Relaxed surfaces of SrNdCoO4 (I4mm)

Miller indices refer to the conventional cell with roughly a = 3.8 Å, c = 12.5 Å. A slab's termination, or an adsorbate's site, needn't be the most stable one. Unless it was free, the lattice is the bulk crystal's, which may come from another functional.

A (110) slab (3 Co, 3 Nd, 12 O and 3 Sr atoms), relaxed in r2SCAN+U:
21
Lattice="5.3328 0 0 -2.6664 6.0985 0 0 0 23.5193" pbc="T T F"
O 4.274 1.866 7.98
Sr 2.632 6.043 9.038
Co 2.832 1.704 9.112
O 0.049 5.847 9.127
Nd -0.049 3.48 9.218
O 2.595 3.635 9.193
O 1.231 1.75 10.333
O 3.895 1.896 10.545
Sr 2.603 0.043 11.768
Co -0.018 1.641 11.768
Nd 2.524 3.435 11.767
O 0.023 3.676 11.768
O 2.611 5.803 11.768
O 3.895 1.896 12.99
O 1.232 1.75 13.203
Nd -0.049 3.48 14.318
O 2.595 3.635 14.343
Co 2.832 1.704 14.424
O 0.049 5.846 14.408
Sr 2.632 6.043 14.497
O 4.274 1.865 15.555

A (110) slab (3 Co, 3 Nd, 12 O and 3 Sr atoms, net moment 4 μB), relaxed in r2SCAN+U:
21
Lattice="5.3328 0 0 -2.6664 6.0985 0 0 0 23.5193" pbc="T T F"
O 4.185 1.875 7.922
Co 2.754 1.714 9.007
O -0.033 5.838 9.078
Sr 2.605 6.066 9.077
Nd -0.063 3.466 9.211
O 2.565 3.653 9.177
O 1.296 1.762 10.279
O 4.023 1.855 10.527
Sr 2.652 0.053 11.77
Co 0.018 1.661 11.768
Nd 2.594 3.392 11.772
O 0.073 3.71 11.768
O 2.66 5.764 11.766
O 4.023 1.854 13.008
O 1.296 1.763 13.253
Nd -0.064 3.467 14.327
O 2.569 3.653 14.355
Co 2.754 1.712 14.529
O -0.033 5.84 14.456
Sr 2.606 6.067 14.461
O 4.182 1.873 15.614

A (110) slab with H added as an adsorbate (3 Co, 1 H, 3 Nd, 12 O and 3 Sr atoms, net moment 7 μB), relaxed in r2SCAN+U with the first 6 atoms held:
22
Lattice="5.3328 0 0 -2.6664 6.0985 0 0 0 23.5193" pbc="T T F"
O 4.235 1.906 6.622
Co 2.846 1.667 7.716
O -0.077 5.792 7.846
Sr 2.646 6.051 7.842
Nd 0.018 3.485 7.981
O 2.439 3.714 7.965
O 1.273 1.717 9.059
O 3.969 1.872 9.261
Sr 2.649 0.066 10.507
Co 0.001 1.679 10.506
Nd 2.599 3.386 10.502
O 0.062 3.715 10.502
O 2.633 5.769 10.526
O 1.316 1.749 11.849
O 4.05 1.874 11.846
Nd 0.054 3.494 13.025
Sr 2.662 6.05 13.103
O 2.446 3.681 13.187
O -0.077 5.77 13.235
Co 2.732 1.666 13.329
O 4.498 1.849 14.581
H 4.351 1.869 15.529

A (110) slab with H added as an adsorbate (3 Co, 1 H, 3 Nd, 12 O and 3 Sr atoms, net moment 5 μB), relaxed in r2SCAN+U with the first 6 atoms held:
22
Lattice="5.3328 0 0 -2.6664 6.0985 0 0 0 23.5193" pbc="T T F"
O 4.235 1.906 6.622
Co 2.846 1.667 7.716
O -0.077 5.792 7.846
Sr 2.646 6.051 7.842
Nd 0.018 3.485 7.981
O 2.439 3.714 7.965
O 1.282 1.715 9.062
O 3.98 1.877 9.254
Sr 2.63 0.063 10.529
Co -0.009 1.665 10.498
Nd 2.584 3.396 10.507
O 0.054 3.713 10.503
O 2.618 5.775 10.52
O 4.027 1.867 11.806
O 1.296 1.774 11.903
Nd -0.019 3.499 13.01
Sr 2.583 6.061 13.11
O 2.464 3.669 13.163
O -0.071 5.779 13.172
Co 2.645 1.7 13.253
O 4.231 1.836 14.503
H 3.954 1.938 15.415

A (110) slab with H added as an adsorbate (3 Co, 1 H, 3 Nd, 12 O and 3 Sr atoms, net moment 7 μB), relaxed in r2SCAN+U with the first 6 atoms held:
22
Lattice="5.3328 0 0 -2.6664 6.0985 0 0 0 23.5193" pbc="T T F"
O 4.235 1.906 6.622
Co 2.846 1.667 7.716
O -0.077 5.792 7.846
Sr 2.646 6.051 7.842
Nd 0.018 3.485 7.981
O 2.439 3.714 7.965
O 1.279 1.705 9.083
O 3.981 1.845 9.256
Nd 2.586 3.405 10.413
O 0.052 3.728 10.4
Co -0.005 1.755 10.539
Sr 2.631 0.069 10.585
O 2.623 5.783 10.635
O 3.977 2.009 11.821
O 1.326 1.93 11.927
Sr 0.002 0.008 13.205
Nd 0.005 3.404 13.222
O -0.157 5.705 13.174
Co 2.841 1.54 13.431
O 2.405 3.638 13.861
O 4.444 1.835 14.499
H 2.709 3.54 14.774

A (110) slab with H added as an adsorbate (3 Co, 1 H, 3 Nd, 12 O and 3 Sr atoms, net moment 5 μB), relaxed in r2SCAN+U with the first 6 atoms held:
22
Lattice="5.3328 0 0 -2.6664 6.0985 0 0 0 23.5193" pbc="T T F"
O 4.235 1.906 6.622
Co 2.846 1.667 7.716
O -0.077 5.792 7.846
Sr 2.646 6.051 7.842
Nd 0.018 3.485 7.981
O 2.439 3.714 7.965
O 1.283 1.699 9.085
O 3.985 1.857 9.252
Nd 2.567 3.416 10.411
O 0.068 3.726 10.402
Co -0.014 1.739 10.538
Sr 2.623 0.07 10.593
O 2.612 5.786 10.629
O 3.959 2.03 11.792
O 1.291 1.912 11.981
O -0.06 5.734 13.144
Sr 5.239 0.019 13.222
Nd -0.058 3.406 13.217
Co 2.714 1.605 13.351
O 2.455 3.606 13.768
O 4.269 1.81 14.461
H 2.796 3.451 14.663

A (110) slab with H added as an adsorbate (3 Co, 1 H, 3 Nd, 12 O and 3 Sr atoms, net moment 7 μB), relaxed in r2SCAN+U with the first 6 atoms held:
22
Lattice="5.3328 0 0 -2.6664 6.0985 0 0 0 23.5193" pbc="T T F"
O 4.235 1.906 6.622
Co 2.846 1.667 7.716
O -0.077 5.792 7.846
Sr 2.646 6.051 7.842
Nd 0.018 3.485 7.981
O 2.439 3.714 7.965
O 1.284 1.724 9.077
O 3.987 1.876 9.247
Sr 2.638 0.071 10.452
Co -0.003 1.648 10.513
Nd 2.587 3.384 10.527
O 0.037 3.708 10.527
O 2.636 5.767 10.5
O 3.99 1.769 11.795
O 1.311 1.675 11.914
Nd 0.03 3.402 13.047
O 2.429 3.795 13.067
Sr 5.297 0.046 13.214
Co 2.816 1.886 13.441
O -0.135 5.859 13.755
O -0.86 1.982 14.454
H 0.003 5.826 14.71

A (110) slab with H added as an adsorbate (3 Co, 1 H, 3 Nd, 12 O and 3 Sr atoms, net moment 5 μB), relaxed in r2SCAN+U with the first 6 atoms held:
22
Lattice="5.3328 0 0 -2.6664 6.0985 0 0 0 23.5193" pbc="T T F"
O 4.235 1.906 6.622
Co 2.846 1.667 7.716
O -0.077 5.792 7.846
Sr 2.646 6.051 7.842
Nd 0.018 3.485 7.981
O 2.439 3.714 7.965
O 1.287 1.723 9.083
O 3.988 1.872 9.246
Sr 2.621 0.06 10.457
Co -0.01 1.646 10.51
Nd 2.577 3.391 10.532
O 0.023 3.705 10.527
O 2.635 5.769 10.494
O 3.973 1.73 11.769
O 1.278 1.717 11.986
O 2.635 3.769 13.013
Nd -0.132 3.369 13.079
Sr 5.251 0.031 13.209
Co 2.716 1.856 13.367
O -0.105 5.862 13.706
O 4.3 1.926 14.452
H 0.069 5.923 14.656

A (110) slab with H added as an adsorbate (3 Co, 1 H, 3 Nd, 12 O and 3 Sr atoms, net moment 7 μB), relaxed in r2SCAN+U with the first 6 atoms held:
22
Lattice="5.3328 0 0 -2.6664 6.0985 0 0 0 23.5193" pbc="T T F"
O 4.235 1.906 6.622
Co 2.846 1.667 7.716
O -0.077 5.792 7.846
Sr 2.646 6.051 7.842
Nd 0.018 3.485 7.981
O 2.439 3.714 7.965
O 1.273 1.719 9.059
O 3.971 1.872 9.259
Sr 2.652 0.069 10.515
Co 0.008 1.68 10.504
Nd 2.605 3.385 10.489
O 0.06 3.715 10.5
O 2.643 5.769 10.533
O 1.329 1.771 11.825
O 4.059 1.856 11.854
Nd 0.111 3.497 13.043
Sr -2.622 6.053 13.144
Co 2.815 1.685 13.301
O 2.493 3.665 13.269
O -0.011 5.779 13.256
O -0.655 1.859 14.609
H -0.829 1.951 15.547

A (110) slab with H added as an adsorbate (3 Co, 1 H, 3 Nd, 12 O and 3 Sr atoms, net moment 7 μB), relaxed in r2SCAN+U with the first 6 atoms held:
22
Lattice="5.3328 0 0 -2.6664 6.0985 0 0 0 23.5193" pbc="T T F"
O 4.235 1.906 6.622
Co 2.846 1.667 7.716
O -0.077 5.792 7.846
Sr 2.646 6.051 7.842
Nd 0.018 3.485 7.981
O 2.439 3.714 7.965
O 1.275 1.718 9.062
O 3.971 1.875 9.258
Sr 2.643 0.066 10.514
Co 0 1.678 10.506
Nd 2.595 3.391 10.498
O 0.061 3.715 10.501
O 2.632 5.77 10.524
O 4.045 1.867 11.839
O 1.308 1.755 11.858
Nd 0.045 3.501 13.019
Sr 2.64 6.058 13.117
O 2.465 3.689 13.199
O -0.048 5.767 13.207
Co 2.729 1.684 13.312
O 4.511 1.863 14.583
H 4.322 1.97 15.517

A (110) slab (3 Co, 3 Nd, 12 O and 3 Sr atoms, net moment 8 μB), relaxed in r2SCAN+U with the first 6 atoms held:
21
Lattice="5.3328 0 0 -2.6664 6.0985 0 0 0 23.5193" pbc="T T F"
O 4.235 1.906 6.622
Co 2.846 1.667 7.716
O -0.077 5.792 7.846
Sr 2.646 6.051 7.842
Nd 0.018 3.485 7.981
O 2.439 3.714 7.965
O 1.282 1.718 9.082
O 3.987 1.879 9.249
Sr 2.631 0.057 10.508
Co 0 1.662 10.51
Nd 2.573 3.406 10.511
O 0.065 3.707 10.509
O 2.626 5.78 10.513
O 3.989 1.88 11.772
O 1.285 1.72 11.929
Nd 0.027 3.485 13.038
O 2.443 3.71 13.062
O -0.072 5.805 13.183
Sr 2.654 6.051 13.179
Co 2.859 1.662 13.311
O 4.256 1.914 14.397
